Relaxed structures: amorphous Lu0.9La0.1O1.5 on GaN

The learned potential PET-MAD made the insulator by melting and quenching. DFT then relaxed each cell, the stacks only partly.

A periodic stack with two interfaces, and hydrogen caps where the channel is cut (Ga120H18La4Lu36N120O69), relaxed in r2SCAN:
367
Lattice="9.5674 5.5237 0 -9.5674 5.5237 0 0 0 45.3012" pbc="T T T"
Ga 1.563 8.215 0.012
Ga 1.538 2.716 0.084
Ga -6.384 5.463 0.094
Ga 4.728 2.73 0.323
Ga -1.601 8.248 0.352
N -0.053 1.755 0.645
N -4.76 4.539 0.644
N -1.594 4.559 0.64
N 4.766 4.576 0.622
N -3.22 7.315 0.622
N 3.163 7.313 0.65
N 6.34 7.277 0.584
N -1.617 10.102 0.61
N 1.572 4.563 0.68
N -6.402 7.316 0.718
N -0.041 7.278 0.672
N 1.573 10.064 0.654
Ga 6.374 7.359 2.54
Ga -0.017 1.829 2.577
Ga -4.775 4.586 2.582
Ga -1.585 4.593 2.565
Ga 1.59 4.605 2.591
Ga 4.782 4.63 2.598
Ga 7.971 4.634 2.594
Ga 0.018 7.337 2.627
Ga 3.192 7.362 2.581
Ga 1.584 10.118 2.586
Ga 3.167 1.83 2.657
Ga -3.195 7.339 2.656
N 0 0 3.237
N -4.784 2.762 3.237
N -1.595 2.762 3.237
N 1.595 2.762 3.237
N 4.784 2.762 3.237
N -6.378 5.524 3.237
N -3.189 5.524 3.237
N 0 5.524 3.237
N 3.189 5.524 3.237
N 6.378 5.524 3.237
N -1.595 8.286 3.237
N 1.595 8.286 3.237
Ga 0 0 5.194
Ga -4.784 2.762 5.194
Ga -1.595 2.762 5.194
Ga 1.595 2.762 5.194
Ga 4.784 2.762 5.194
Ga -6.378 5.524 5.194
Ga -3.189 5.524 5.194
Ga 0 5.524 5.194
Ga 3.189 5.524 5.194
Ga 6.378 5.524 5.194
Ga -1.595 8.286 5.194
Ga 1.595 8.286 5.194
N -3.189 1.841 5.835
N 0 1.841 5.835
N 3.189 1.841 5.835
N -7.973 4.603 5.835
N -4.784 4.603 5.835
N -1.595 4.603 5.835
N 1.595 4.603 5.835
N 4.784 4.603 5.835
N 7.973 4.603 5.835
N -3.189 7.365 5.835
N 0 7.365 5.835
N 3.189 7.365 5.835
Ga -3.189 1.841 7.792
Ga 0 1.841 7.792
Ga 3.189 1.841 7.792
Ga -7.973 4.603 7.792
Ga -4.784 4.603 7.792
Ga -1.595 4.603 7.792
Ga 1.595 4.603 7.792
Ga 4.784 4.603 7.792
Ga 7.973 4.603 7.792
Ga -3.189 7.365 7.792
Ga 0 7.365 7.792
Ga 3.189 7.365 7.792
N 0 0 8.432
N -4.784 2.762 8.432
N -1.595 2.762 8.432
N 1.595 2.762 8.432
N 4.784 2.762 8.432
N -6.378 5.524 8.432
N -3.189 5.524 8.432
N 0 5.524 8.432
N 3.189 5.524 8.432
N 6.378 5.524 8.432
N -1.595 8.286 8.432
N 1.595 8.286 8.432
Ga 0 0 10.389
Ga -4.784 2.762 10.389
Ga -1.595 2.762 10.389
Ga 1.595 2.762 10.389
Ga 4.784 2.762 10.389
Ga -6.378 5.524 10.389
Ga -3.189 5.524 10.389
Ga 0 5.524 10.389
Ga 3.189 5.524 10.389
Ga 6.378 5.524 10.389
Ga -1.595 8.286 10.389
Ga 1.595 8.286 10.389
N -3.189 1.841 11.029
N 0 1.841 11.029
N 3.189 1.841 11.029
N -7.973 4.603 11.029
N -4.784 4.603 11.029
N -1.595 4.603 11.029
N 1.595 4.603 11.029
N 4.784 4.603 11.029
N 7.973 4.603 11.029
N -3.189 7.365 11.029
N 0 7.365 11.029
N 3.189 7.365 11.029
H -3.189 1.841 12.049
H 0 1.841 12.049
H 3.189 1.841 12.049
H -7.973 4.603 12.049
H -1.595 4.603 12.049
H 4.784 4.603 12.049
H -3.189 7.365 12.049
H 0 7.365 12.049
H 3.189 7.365 12.049
H -3.189 1.841 16.009
H 0 1.841 16.009
H 3.189 1.841 16.009
H -7.973 4.603 16.009
H -1.595 4.603 16.009
H 4.784 4.603 16.009
H -3.189 7.365 16.009
H 0 7.365 16.009
H 3.189 7.365 16.009
N -3.189 1.841 17.029
N 0 1.841 17.029
N 3.189 1.841 17.029
N -7.973 4.603 17.029
N -4.784 4.603 17.029
N -1.595 4.603 17.029
N 1.595 4.603 17.029
N 4.784 4.603 17.029
N 7.973 4.603 17.029
N -3.189 7.365 17.029
N 0 7.365 17.029
N 3.189 7.365 17.029
Ga 0 0 17.669
Ga -4.784 2.762 17.669
Ga -1.595 2.762 17.669
Ga 1.595 2.762 17.669
Ga 4.784 2.762 17.669
Ga -6.378 5.524 17.669
Ga -3.189 5.524 17.669
Ga 0 5.524 17.669
Ga 3.189 5.524 17.669
Ga 6.378 5.524 17.669
Ga -1.595 8.286 17.669
Ga 1.595 8.286 17.669
N 0 0 19.626
N -4.784 2.762 19.626
N -1.595 2.762 19.626
N 1.595 2.762 19.626
N 4.784 2.762 19.626
N -6.378 5.524 19.626
N -3.189 5.524 19.626
N 0 5.524 19.626
N 3.189 5.524 19.626
N 6.378 5.524 19.626
N -1.595 8.286 19.626
N 1.595 8.286 19.626
Ga -3.189 1.841 20.266
Ga 0 1.841 20.266
Ga 3.189 1.841 20.266
Ga -7.973 4.603 20.266
Ga -4.784 4.603 20.266
Ga -1.595 4.603 20.266
Ga 1.595 4.603 20.266
Ga 4.784 4.603 20.266
Ga 7.973 4.603 20.266
Ga -3.189 7.365 20.266
Ga 0 7.365 20.266
Ga 3.189 7.365 20.266
N -3.189 1.841 22.223
N 0 1.841 22.223
N 3.189 1.841 22.223
N -7.973 4.603 22.223
N -4.784 4.603 22.223
N -1.595 4.603 22.223
N 1.595 4.603 22.223
N 4.784 4.603 22.223
N 7.973 4.603 22.223
N -3.189 7.365 22.223
N 0 7.365 22.223
N 3.189 7.365 22.223
Ga 0 0 22.863
Ga -4.784 2.762 22.863
Ga -1.595 2.762 22.863
Ga 1.595 2.762 22.863
Ga 4.784 2.762 22.863
Ga -6.378 5.524 22.863
Ga -3.189 5.524 22.863
Ga 0 5.524 22.863
Ga 3.189 5.524 22.863
Ga 6.378 5.524 22.863
Ga -1.595 8.286 22.863
Ga 1.595 8.286 22.863
N 0 0 24.82
N -4.784 2.762 24.82
N -1.595 2.762 24.82
N 1.595 2.762 24.82
N 4.784 2.762 24.82
N -6.378 5.524 24.82
N -3.189 5.524 24.82
N 0 5.524 24.82
N 3.189 5.524 24.82
N 6.378 5.524 24.82
N -1.595 8.286 24.82
N 1.595 8.286 24.82
Ga -3.191 1.846 25.476
Ga 0.005 1.85 25.454
Ga 3.193 1.849 25.464
Ga -7.968 4.615 25.46
Ga -4.777 4.609 25.465
Ga -1.594 4.613 25.474
Ga 1.599 4.608 25.458
Ga 4.783 4.608 25.476
Ga 7.97 4.608 25.462
Ga -3.185 7.371 25.475
Ga 0 7.378 25.468
Ga 3.193 7.373 25.463
N -3.182 1.886 27.436
N 0.024 1.897 27.381
N 3.222 1.894 27.392
N -7.947 4.683 27.398
N -4.739 4.654 27.408
N -1.571 4.667 27.428
N 1.622 4.658 27.385
N 4.789 4.653 27.423
N 7.97 4.656 27.403
N -3.153 7.417 27.423
N 0.02 7.449 27.42
N 3.213 7.434 27.407
Ga 0.003 0.07 28.005
Ga -1.552 2.804 28.015
Ga -6.329 5.596 28.031
Ga 0.056 5.587 28.011
Ga 3.186 5.586 28.042
Ga 1.63 8.376 28.009
Ga -4.77 2.834 28.06
Ga 1.624 2.812 28.056
Ga 4.799 2.798 28.058
Ga -3.171 5.59 28.073
Ga 6.383 5.562 28.056
Ga -1.58 8.363 28.068
O -0.058 0.034 29.828
O -1.618 2.885 29.847
O 1.683 2.876 29.828
O -6.195 5.557 29.847
O 0.073 5.756 29.84
O 5.01 2.893 29.868
O 6.395 5.602 29.943
O 3.276 5.784 29.872
O 1.709 8.503 29.874
O -4.764 2.929 29.953
O -3.153 5.699 29.958
O -1.519 8.499 29.962
Lu -1.425 4.721 30.911
Lu -3.118 1.981 31.008
Lu 4.608 4.601 31.003
Lu -7.906 5.134 30.972
Lu 0.135 7.555 30.999
Lu 3.225 7.529 31.112
Lu 8.103 4.861 31.24
Lu -3.135 7.561 31.238
Lu -4.794 4.901 31.331
Lu 1.445 3.109 31.77
O -3.098 3.813 32.151
O -1.388 6.612 32.162
O -6.473 3.902 32.277
O 6.359 3.957 32.34
O 0.221 9.46 32.272
O 1.393 1.143 32.4
O 4.73 6.461 32.376
O -4.636 6.687 32.451
O -1.8 1.145 32.552
O 3.216 3.941 32.573
O -0.251 4.081 32.64
O 1.632 6.868 32.62
Lu 4.249 2.486 33.921
Lu -1.944 3.296 33.862
Lu -0.209 6.023 33.904
Lu 1.685 8.812 33.909
Lu 6.44 5.634 33.967
Lu 3.148 5.727 33.954
Lu 0.482 0.869 34.26
O 2.375 2.032 34.94
O 4.752 4.479 34.854
O -1.85 5.142 34.88
O 8.228 5.342 35.008
O -3.197 2.026 35.108
O 1.449 5.119 35.132
O 3.042 7.586 35.108
O 0.097 7.852 35.091
O -0.321 2.554 35.279
O -8.039 4.895 35.459
O -4.457 6.896 35.651
Lu -6.301 6.133 36.385
Lu 1.43 3.392 36.474
Lu -2.595 6.09 36.584
Lu -0.53 9.697 36.575
Lu -1.708 2.073 36.785
La 4.635 8.133 36.776
La 1.343 6.906 36.937
La 5.303 3.736 37.124
O -2.147 8.381 37.073
O -2.969 3.887 37.514
O 3.102 2.319 37.59
O 5.094 6.024 37.597
O 8.502 5.885 37.809
O -0.694 6.064 37.783
O -5.716 4.755 37.907
O 2.027 4.901 38.009
O -0.128 2.983 38.06
O 0.404 8.739 38.366
O 3.055 7.663 38.52
O -3.598 6.81 38.631
Lu -1.555 7.588 39.141
Lu 2.224 9.561 39.236
Lu 0.242 4.729 39.322
Lu 3.677 5.738 39.299
Lu -3.617 4.818 39.381
O 5.015 3.848 39.535
Lu -0.41 1.388 39.566
Lu -5.673 7.418 39.56
O -8.105 6.036 39.756
O -1.605 5.619 40.244
O -5.336 5.546 40.636
O 1.84 5.779 40.737
O 7.585 6.118 40.806
O 0.012 3.295 40.97
O 4.692 6.329 41.113
O -1.642 8.634 41.056
O 2.984 2.739 41.236
O -3.32 3.599 41.166
Lu 6.287 4.495 41.193
O 2.036 9.052 41.298
Lu -1.498 4.514 42.146
La -7.72 6.4 42.091
Lu 1.76 4.17 42.248
Lu 2.929 7.132 42.179
Lu 6.392 7.235 42.21
Lu 0.144 8.948 42.223
Lu -4.767 4.638 42.448
O 6.33 5.24 43.314
O 0.049 5.213 43.403
O -3.108 5.509 43.419
O 4.583 8.178 43.395
O 0.094 10.659 43.4
O -1.804 2.754 43.46
O 3.052 5.414 43.465
O 1.555 2.553 43.619
O -6.243 5.547 43.611
O 1.292 7.838 43.566
Ga 6.35 5.447 45.124
Ga -3.167 5.44 45.244
Ga 0.003 5.438 45.198
Ga 0.009 10.99 45.199
Ga -1.617 2.711 45.252
Ga 3.132 5.476 45.264
Ga 4.744 8.212 45.265

A periodic stack with two interfaces, and hydrogen caps where the channel is cut (Ga120H18La4Lu36N120O69), relaxed in r2SCAN:
367
Lattice="9.5674 5.5237 0 -9.5674 5.5237 0 0 0 45.01" pbc="T T T"
Ga 3.163 5.528 0.042
N -3.15 1.82 0.584
N 0.035 1.86 0.642
N -7.941 4.63 0.615
N -1.562 4.608 0.646
N 7.981 4.633 0.632
N 0.044 7.392 0.649
N 3.236 7.38 0.63
Ga -4.727 8.281 0.563
N -4.741 4.641 0.67
N 1.585 4.615 0.652
N 4.75 4.615 0.749
N -6.36 7.374 0.679
N -3.113 7.37 0.659
Ga -3.177 1.844 2.552
Ga -0.004 1.845 2.575
Ga 3.155 1.823 2.644
Ga -4.778 4.607 2.589
Ga -1.584 4.598 2.57
Ga 1.585 4.606 2.584
Ga 7.977 4.61 2.572
Ga -3.139 7.34 2.645
Ga 0.012 7.364 2.577
Ga 3.194 7.375 2.578
Ga 1.593 10.126 2.568
Ga 4.779 4.642 2.682
N 0 0 3.237
N -4.784 2.762 3.237
N -1.595 2.762 3.237
N 1.595 2.762 3.237
N 4.784 2.762 3.237
N -6.378 5.524 3.237
N -3.189 5.524 3.237
N 0 5.524 3.237
N 3.189 5.524 3.237
N 6.378 5.524 3.237
N -1.595 8.286 3.237
N 1.595 8.286 3.237
Ga 0 0 5.194
Ga -4.784 2.762 5.194
Ga -1.595 2.762 5.194
Ga 1.595 2.762 5.194
Ga 4.784 2.762 5.194
Ga -6.378 5.524 5.194
Ga -3.189 5.524 5.194
Ga 0 5.524 5.194
Ga 3.189 5.524 5.194
Ga 6.378 5.524 5.194
Ga -1.595 8.286 5.194
Ga 1.595 8.286 5.194
N -3.189 1.841 5.835
N 0 1.841 5.835
N 3.189 1.841 5.835
N -7.973 4.603 5.835
N -4.784 4.603 5.835
N -1.595 4.603 5.835
N 1.595 4.603 5.835
N 4.784 4.603 5.835
N 7.973 4.603 5.835
N -3.189 7.365 5.835
N 0 7.365 5.835
N 3.189 7.365 5.835
Ga -3.189 1.841 7.791
Ga 0 1.841 7.791
Ga 3.189 1.841 7.791
Ga -7.973 4.603 7.791
Ga -4.784 4.603 7.791
Ga -1.595 4.603 7.791
Ga 1.595 4.603 7.791
Ga 4.784 4.603 7.791
Ga 7.973 4.603 7.791
Ga -3.189 7.365 7.791
Ga 0 7.365 7.791
Ga 3.189 7.365 7.791
N 0 0 8.432
N -4.784 2.762 8.432
N -1.595 2.762 8.432
N 1.595 2.762 8.432
N 4.784 2.762 8.432
N -6.378 5.524 8.432
N -3.189 5.524 8.432
N 0 5.524 8.432
N 3.189 5.524 8.432
N 6.378 5.524 8.432
N -1.595 8.286 8.432
N 1.595 8.286 8.432
Ga 0 0 10.389
Ga -4.784 2.762 10.389
Ga -1.595 2.762 10.389
Ga 1.595 2.762 10.389
Ga 4.784 2.762 10.389
Ga -6.378 5.524 10.389
Ga -3.189 5.524 10.389
Ga 0 5.524 10.389
Ga 3.189 5.524 10.389
Ga 6.378 5.524 10.389
Ga -1.595 8.286 10.389
Ga 1.595 8.286 10.389
N -3.189 1.841 11.029
N 0 1.841 11.029
N 3.189 1.841 11.029
N -7.973 4.603 11.029
N -4.784 4.603 11.029
N -1.595 4.603 11.029
N 1.595 4.603 11.029
N 4.784 4.603 11.029
N 7.973 4.603 11.029
N -3.189 7.365 11.029
N 0 7.365 11.029
N 3.189 7.365 11.029
H -3.189 1.841 12.049
H 0 1.841 12.049
H 3.189 1.841 12.049
H -7.973 4.603 12.049
H -1.595 4.603 12.049
H 4.784 4.603 12.049
H -3.189 7.365 12.049
H 0 7.365 12.049
H 3.189 7.365 12.049
H -3.189 1.841 16.009
H 0 1.841 16.009
H 3.189 1.841 16.009
H -7.973 4.603 16.009
H -1.595 4.603 16.009
H 4.784 4.603 16.009
H -3.189 7.365 16.009
H 0 7.365 16.009
H 3.189 7.365 16.009
N -3.189 1.841 17.029
N 0 1.841 17.029
N 3.189 1.841 17.029
N -7.973 4.603 17.029
N -4.784 4.603 17.029
N -1.595 4.603 17.029
N 1.595 4.603 17.029
N 4.784 4.603 17.029
N 7.973 4.603 17.029
N -3.189 7.365 17.029
N 0 7.365 17.029
N 3.189 7.365 17.029
Ga 0 0 17.669
Ga -4.784 2.762 17.669
Ga -1.595 2.762 17.669
Ga 1.595 2.762 17.669
Ga 4.784 2.762 17.669
Ga -6.378 5.524 17.669
Ga -3.189 5.524 17.669
Ga 0 5.524 17.669
Ga 3.189 5.524 17.669
Ga 6.378 5.524 17.669
Ga -1.595 8.286 17.669
Ga 1.595 8.286 17.669
N 0 0 19.626
N -4.784 2.762 19.626
N -1.595 2.762 19.626
N 1.595 2.762 19.626
N 4.784 2.762 19.626
N -6.378 5.524 19.626
N -3.189 5.524 19.626
N 0 5.524 19.626
N 3.189 5.524 19.626
N 6.378 5.524 19.626
N -1.595 8.286 19.626
N 1.595 8.286 19.626
Ga -3.189 1.841 20.266
Ga 0 1.841 20.266
Ga 3.189 1.841 20.266
Ga -7.973 4.603 20.266
Ga -4.784 4.603 20.266
Ga -1.595 4.603 20.266
Ga 1.595 4.603 20.266
Ga 4.784 4.603 20.266
Ga 7.973 4.603 20.266
Ga -3.189 7.365 20.266
Ga 0 7.365 20.266
Ga 3.189 7.365 20.266
N -3.189 1.841 22.223
N 0 1.841 22.223
N 3.189 1.841 22.223
N -7.973 4.603 22.223
N -4.784 4.603 22.223
N -1.595 4.603 22.223
N 1.595 4.603 22.223
N 4.784 4.603 22.223
N 7.973 4.603 22.223
N -3.189 7.365 22.223
N 0 7.365 22.223
N 3.189 7.365 22.223
Ga 0 0 22.863
Ga -4.784 2.762 22.863
Ga -1.595 2.762 22.863
Ga 1.595 2.762 22.863
Ga 4.784 2.762 22.863
Ga -6.378 5.524 22.863
Ga -3.189 5.524 22.863
Ga 0 5.524 22.863
Ga 3.189 5.524 22.863
Ga 6.378 5.524 22.863
Ga -1.595 8.286 22.863
Ga 1.595 8.286 22.863
N 0 0 24.82
N -4.784 2.762 24.82
N -1.595 2.762 24.82
N 1.595 2.762 24.82
N 4.784 2.762 24.82
N -6.378 5.524 24.82
N -3.189 5.524 24.82
N 0 5.524 24.82
N 3.189 5.524 24.82
N 6.378 5.524 24.82
N -1.595 8.286 24.82
N 1.595 8.286 24.82
Ga 0 7.372 25.449
Ga -3.198 1.846 25.479
Ga -0.007 1.833 25.462
Ga 3.186 1.845 25.452
Ga -4.791 4.594 25.46
Ga -1.601 4.602 25.456
Ga 1.599 4.601 25.459
Ga 4.78 4.601 25.473
Ga 7.974 4.608 25.453
Ga -3.199 7.37 25.469
Ga 3.189 7.359 25.461
Ga 1.595 10.122 25.452
N -0.053 1.797 27.408
N 3.148 1.852 27.386
N -4.826 4.574 27.397
N -1.629 4.601 27.411
N 1.577 4.584 27.398
N 4.769 4.592 27.424
N 7.962 4.609 27.386
N 3.17 7.323 27.396
N -3.239 7.375 27.429
N -0.018 7.381 27.394
N 6.339 7.378 27.448
N 1.599 10.092 27.384
Ga 1.534 2.734 28.023
Ga -1.614 2.76 28.02
Ga -6.404 5.537 28.006
Ga -3.257 5.518 28.016
Ga -0.006 5.523 27.971
Ga 6.371 5.514 28.023
Ga -1.623 8.301 28.003
Ga 1.606 8.257 28.01
Ga 4.708 2.759 28.071
Ga 3.169 5.498 28.081
Ga 4.708 8.278 28.1
Ga 0.009 10.984 28.06
O 1.304 2.679 29.831
O -3.391 5.485 29.846
O -6.389 5.641 29.821
O -0.125 5.653 29.792
O -1.61 8.419 29.848
O -1.662 2.808 29.946
O 3.119 5.403 29.915
O 6.431 5.509 29.876
O 1.683 8.146 29.898
O 4.557 8.085 29.941
O 0.256 10.843 29.872
O 4.545 2.789 29.964
Lu 6.245 3.606 30.944
Lu -1.754 4.813 30.886
Lu 6.249 7.297 30.904
Lu -0.109 7.434 30.873
Lu -0.071 1.527 31.048
Lu -7.618 4.486 31.052
Lu 2.572 3.678 31.154
Lu -4.922 6.375 31.194
Lu 3.138 6.987 31.307
O -3.063 7.238 32.03
O -1.786 1.473 32.43
O -5.868 4.835 32.4
O -0.598 5.973 32.383
O -8.813 5.534 32.512
O 1.333 8.094 32.528
O 3.483 2.299 32.574
O 0.736 2.913 32.561
O 2.629 5.3 32.598
O -2.755 4.239 32.719
O 5.618 4.537 32.692
O 4.872 7.336 32.686
Lu -4.559 3.765 33.61
Lu 1.909 1.367 33.844
Lu -1.061 3.123 33.793
Lu 0.993 6.089 33.802
Lu 6.484 6.027 33.855
La -2.365 6.504 34.047
Lu 0.254 9.582 34.046
Lu 4.043 3.899 34.124
O -0.482 4.824 34.984
O -7.724 4.926 35.014
O 8.027 4.943 35.046
O -0.129 7.654 35.032
O -2.879 2.415 35.12
O -3.739 8.097 35.081
O 0.133 1.978 35.176
O -4.181 5.127 35.228
O 2.379 5.333 35.3
O 2.991 2.438 35.418
O 5.218 5.231 35.435
La 3.896 6.785 36.374
La 1.117 3.752 36.464
Lu 6.644 3.892 36.544
Lu -4.85 6.877 36.496
Lu -1.366 1.193 36.562
Lu -3.116 4.07 36.902
Lu -7.739 4.849 37.077
Lu 0.04 7.242 37.152
O 1.875 8.297 37.548
O -3.054 6.072 37.598
O 0.085 0.16 37.713
O -1.604 2.872 37.789
O -6.281 6.047 37.838
O -4.58 2.893 37.892
O 0.537 5.393 37.936
O 5.108 2.992 37.976
O 6.722 5.629 37.974
O -1.44 8.5 37.95
O 3.356 5.818 38.265
Lu 5.024 4.821 39.293
Lu 3.312 7.931 39.268
Lu -1.054 10.281 39.265
Lu -2.798 7.247 39.452
Lu -2.808 2.237 39.608
Lu -6.245 7.213 39.583
Lu 1.48 5.057 39.799
O 3.288 3.788 40.278
O 4.893 6.772 40.378
O -2.877 9.376 40.368
O -1.161 6.469 40.523
O -1.449 0.916 40.645
O -3.055 4.009 40.62
O 0.141 3.759 40.7
O -7.789 6.494 40.713
O -4.589 6.798 40.712
O 1.938 6.875 40.678
O -6.221 3.761 40.862
O 0.031 9.432 40.868
Lu 0.238 2.02 41.856
Lu -1.434 4.717 41.886
Lu -4.585 4.839 41.896
Lu 0.103 7.483 41.905
Lu -7.809 4.747 41.961
Lu 7.744 4.728 42.153
Lu 3.582 7.219 42.192
La 3.986 3.318 42.477
O 0.014 0.106 43.142
O -1.272 2.899 43.139
O 1.81 8.323 43.144
O 1.901 2.746 43.184
O -4.694 2.981 43.196
O 3.279 5.393 43.218
O -3.047 5.55 43.176
O -6.214 5.661 43.17
O 0.01 5.744 43.161
O -1.368 8.439 43.175
O 5.992 4.895 43.277
Ga -1.551 2.78 44.929
Ga 0.021 0.035 45.002
Ga -4.719 2.815 45.005
Ga 1.602 2.792 44.99
Ga -6.32 5.535 44.984
Ga -3.136 5.516 44.979
Ga 6.328 5.479 44.994
Ga 0.013 5.551 44.96
Ga -1.527 8.315 44.976
Ga 1.637 8.302 44.995
